Relaxed crystal structures

CoOsP6 (C2/m), relaxed in PBE:
{"group": "I2/m", "cell": {"a": 7.928, "b": 7.9, "c": 7.93, "beta": 89.17}, "sites": [["Co", "4e", 0.25, 0.25, 0.25], ["Os", "4f", 0.25, 0.25, 0.75], ["P", "8j", 0.0074, 0.3538, 0.1428], ["P", "8j", 0.3541, 0.1433, 0.0073], ["P", "4i", 0.1473, 0, 0.3475], ["P", "4i", 0.8611, 0, 0.3593]]}
